Relaxed structures: NiAl(110) on N-ended TaN(10−12) (tungsten carbide structure)

The metal film is strained to fit the substrate, and the learned potential PET-MAD placed it. DFT then relaxed the substrate's upper half and the film's two nearest planes, with the rest of the film rigid.

The substrate's slab alone (28 N and 28 Ta atoms), relaxed in r2SCAN+rVV10:
56
Lattice="5.2145 2.6183 0 -5.2588 10.4732 0 0 0 26.8315" pbc="T T F"
Ta -1.208 2.67 5.5
Ta -2.522 5.289 5.5
Ta -3.837 7.907 5.5
Ta -5.152 10.525 5.5
N 0.755 2.019 6.297
N -0.56 4.637 6.297
N -1.874 7.255 6.297
N -3.189 9.873 6.297
Ta 2.724 3.007 6.587
Ta 1.409 5.625 6.587
Ta 0.094 8.243 6.587
Ta -1.221 10.862 6.587
N 4.684 2.351 7.48
N 3.369 4.969 7.48
N 2.054 7.588 7.48
N 0.739 10.206 7.48
Ta 1.413 0.71 7.897
Ta 0.099 3.328 7.897
Ta -1.216 5.946 7.897
Ta -2.531 8.565 7.897
N 2.048 2.667 8.696
N 0.733 5.286 8.696
N -0.582 7.904 8.696
N -1.897 10.522 8.696
Ta 3.988 3.642 9.161
Ta 2.674 6.26 9.161
Ta 1.359 8.879 9.161
Ta 0.044 11.497 9.161
N 0.715 0.359 10.014
N -0.6 2.977 10.014
N -1.915 5.596 10.014
N -3.229 8.214 10.014
Ta 2.659 1.335 10.377
Ta 1.344 3.954 10.377
Ta 0.029 6.572 10.377
Ta -1.285 9.19 10.377
N 3.283 3.288 11.141
N 1.968 5.906 11.141
N 0.654 8.525 11.141
N -0.661 11.143 11.141
Ta 0.068 1.674 11.768
Ta -1.247 4.292 11.768
Ta -2.561 6.91 11.768
Ta -3.876 9.529 11.768
N 1.993 1.001 12.374
N 0.678 3.619 12.374
N -0.637 6.238 12.374
N -1.951 8.856 12.374
Ta 3.863 1.94 12.882
Ta 2.548 4.558 12.882
Ta 1.233 7.177 12.882
Ta -0.082 9.795 12.882
N 4.076 3.687 13.642
N 2.761 6.305 13.642
N 1.447 8.923 13.642
N 0.132 11.542 13.642

The strained film alone (24 Al and 24 Ni atoms), relaxed in r2SCAN+rVV10:
48
Lattice="5.2145 2.6183 0 -5.2588 10.4732 0 0 0 26.8315" pbc="T T F"
Al 0.513 2.193 15.791
Al 3.12 3.502 15.791
Al -1.24 5.684 15.791
Al 1.367 6.993 15.791
Al -2.993 9.175 15.791
Al -0.386 10.484 15.791
Ni 0.94 4.593 16.019
Ni 3.547 5.902 16.019
Ni -0.813 8.084 16.019
Ni 1.794 9.393 16.019
Ni -2.566 11.575 16.019
Ni 0.041 12.884 16.019
Ni 1.817 2.847 17.934
Al -0.363 3.938 17.9
Ni 4.424 4.156 17.934
Al 2.244 5.247 17.9
Ni 0.064 6.338 17.934
Al -2.116 7.429 17.9
Ni 2.671 7.647 17.934
Al 0.491 8.738 17.9
Ni -1.689 9.829 17.934
Al -3.869 10.92 17.9
Ni 0.918 11.138 17.934
Al -1.262 12.229 17.9
Al 0.513 2.192 19.913
Al 3.121 3.501 19.913
Ni 0.941 4.592 19.913
Al -1.24 5.683 19.913
Ni 3.548 5.901 19.913
Al 1.368 6.992 19.913
Ni -0.812 8.083 19.913
Al -2.992 9.174 19.913
Ni 1.795 9.392 19.913
Al -0.385 10.483 19.913
Ni -2.565 11.574 19.913
Ni 0.042 12.883 19.913
Ni 1.817 2.847 21.933
Al -0.363 3.938 21.933
Ni 4.424 4.156 21.933
Al 2.244 5.247 21.933
Ni 0.064 6.338 21.933
Al -2.116 7.429 21.933
Ni 2.671 7.647 21.933
Al 0.491 8.738 21.933
Ni -1.689 9.829 21.933
Al -3.869 10.92 21.933
Ni 0.918 11.138 21.933
Al -1.262 12.229 21.933
